Relaxed point defects in Hf3C2N (P-3m1)

Each is one defect in a periodic cell, named by the atoms that it adds and removes. Nearby atoms may have rearranged, and its site needn't be the most stable one. Unless it was free, the lattice is the bulk crystal's, which may come from another functional.

Ni in place of one Hf atom (C18Hf26N9Ni), relaxed in r2SCAN:
54
Lattice="9.773 0 0 -4.8865 8.4636 0 4.8865 2.8212 7.9797" pbc="T T T"
Hf 3.246 0.007 0.017
Hf 6.527 0.007 0.017
Hf 1.632 2.823 0.016
Hf 4.886 2.816 0.01
Hf 8.141 2.823 0.016
Hf 0 5.629 0.017
Hf 3.253 5.645 0.01
Hf 6.52 5.645 0.01
Hf 4.886 8.46 0.016
C 1.662 0.921 1.341
C 8.111 0.921 1.341
C 0 3.8 1.341
C 4.886 0.946 1.392
C 3.255 3.76 1.386
C 6.518 3.76 1.386
C -1.634 6.58 1.392
C 1.634 6.58 1.392
C 4.886 6.586 1.386
Ni 9.773 1.881 1.907
Hf 3.214 1.885 2.643
Hf 6.559 1.885 2.643
Hf 1.61 4.662 2.643
Hf 8.163 4.662 2.643
Hf 0 7.523 2.623
Hf 3.283 7.559 2.643
Hf 6.49 7.559 2.643
Hf 4.886 4.702 2.652
N 4.886 2.823 4.004
N 3.259 5.642 4.004
N 6.514 5.642 4.004
N 9.773 5.625 3.996
N 1.644 8.472 3.996
N 8.129 8.472 3.996
N 1.722 2.875 4.098
N 8.051 2.875 4.098
N 4.886 8.357 4.098
Hf 9.773 3.734 5.315
Hf 3.281 9.418 5.315
Hf 6.492 9.418 5.315
Hf 3.261 3.763 5.371
Hf 6.512 3.763 5.371
Hf 1.636 6.579 5.363
Hf 4.886 6.579 5.371
Hf 8.137 6.579 5.363
Hf 0 9.412 5.363
C 4.886 4.702 6.63
C 8.155 4.707 6.62
C 11.391 4.707 6.62
C 3.248 7.53 6.62
C 6.525 7.53 6.62
C 9.773 7.523 6.619
C 1.63 10.333 6.62
C 4.886 10.344 6.605
C 8.143 10.333 6.62

Ni in place of one C atom (C17Hf27N9Ni), relaxed in r2SCAN:
54
Lattice="9.773 0 0 -4.8865 8.4636 0 4.8865 2.8212 7.9797" pbc="T T T"
Hf 4.891 2.819 0.003
Hf -3.249 5.647 0.002
Hf 3.258 5.648 0.003
Hf 3.173 0.054 0.073
Hf 6.61 0.054 0.072
Hf 0.004 5.542 0.073
C 1.631 0.944 1.374
C 8.151 0.945 1.374
C 4.891 0.952 1.388
C 0.005 3.761 1.374
C 3.269 3.768 1.366
C 6.513 3.768 1.366
C -1.632 6.581 1.388
C 1.641 6.581 1.387
C 4.891 6.578 1.366
Hf 3.27 1.908 2.632
Hf 6.513 1.908 2.633
Hf 9.778 1.884 2.646
Hf 1.658 4.699 2.632
Hf 4.891 4.705 2.621
Hf 8.124 4.699 2.632
Hf 0.005 7.526 2.625
Hf 3.28 7.507 2.633
Hf 6.502 7.507 2.632
N 1.654 2.835 3.97
N 4.891 2.832 3.99
N 8.129 2.836 3.97
N 0.004 5.644 3.994
N 3.269 5.641 3.99
N 6.514 5.641 3.99
N 4.892 8.443 3.97
N -1.625 8.467 3.994
N 1.635 8.467 3.993
Hf 9.778 3.862 5.268
Hf 3.177 9.357 5.268
Hf 6.605 9.358 5.268
Hf 3.261 3.764 5.357
Hf 6.521 3.763 5.357
Hf 1.634 6.585 5.367
Hf 4.891 6.587 5.357
Hf 8.149 6.585 5.367
Hf 0.005 9.407 5.367
C 4.891 4.705 6.611
C 8.14 4.713 6.609
C 11.415 4.713 6.609
C 3.259 7.514 6.609
C 6.523 7.514 6.609
C 9.778 7.526 6.61
Ni 4.89 10.347 6.642
C 1.621 10.35 6.609
C 8.16 10.35 6.609
Hf 4.891 2.823 7.974
Hf 3.262 5.645 7.974
Hf 6.52 5.645 7.974

Ni in place of one N atom (C18Hf27N8Ni), relaxed in r2SCAN:
54
Lattice="9.773 0 0 -4.8865 8.4636 0 4.8865 2.8212 7.9797" pbc="T T T"
Hf 3.267 0.016 0
Hf 6.506 0.016 0
Hf 1.647 2.821 0
Hf 4.886 2.821 0
Hf 8.126 2.821 0
Hf 3.267 5.626 0
Hf 6.506 5.626 0
Hf 4.886 8.464 0.018
C 1.643 0.948 1.356
C 4.886 0.946 1.371
C 8.13 0.948 1.356
C 0 3.771 1.355
C 3.263 3.759 1.371
C 6.51 3.759 1.371
C -1.62 6.578 1.355
C 1.62 6.578 1.355
C 4.886 6.567 1.356
Hf 3.253 1.878 2.622
Hf 6.52 1.878 2.622
Hf 9.773 1.972 2.583
Hf 1.635 4.699 2.638
Hf 4.886 4.708 2.622
Hf 8.138 4.699 2.638
Hf 0 7.53 2.638
Hf 3.178 7.477 2.583
Hf 6.595 7.477 2.583
N 4.886 2.821 3.993
N 1.649 2.856 3.99
N 8.124 2.856 3.99
N 0 5.642 3.986
N 3.238 5.608 3.99
N 6.535 5.608 3.99
N -1.589 8.464 3.99
N 1.589 8.464 3.99
Ni 4.886 8.464 3.99
Hf 3.252 3.765 5.342
Hf 6.521 3.765 5.342
Hf 0 9.397 5.342
Hf 9.773 3.756 5.358
Hf 4.886 6.491 5.397
Hf 1.634 6.586 5.358
Hf 8.139 6.586 5.358
Hf 3.178 9.45 5.397
Hf 6.595 9.45 5.397
C 4.886 4.692 6.625
C 8.149 4.705 6.608
C 11.397 4.705 6.608
C 3.244 7.515 6.624
C 6.529 7.515 6.624
C 9.773 7.517 6.608
C 1.62 10.349 6.625
C 8.153 10.349 6.625
C 4.886 10.361 6.624
Hf 4.886 8.464 7.961
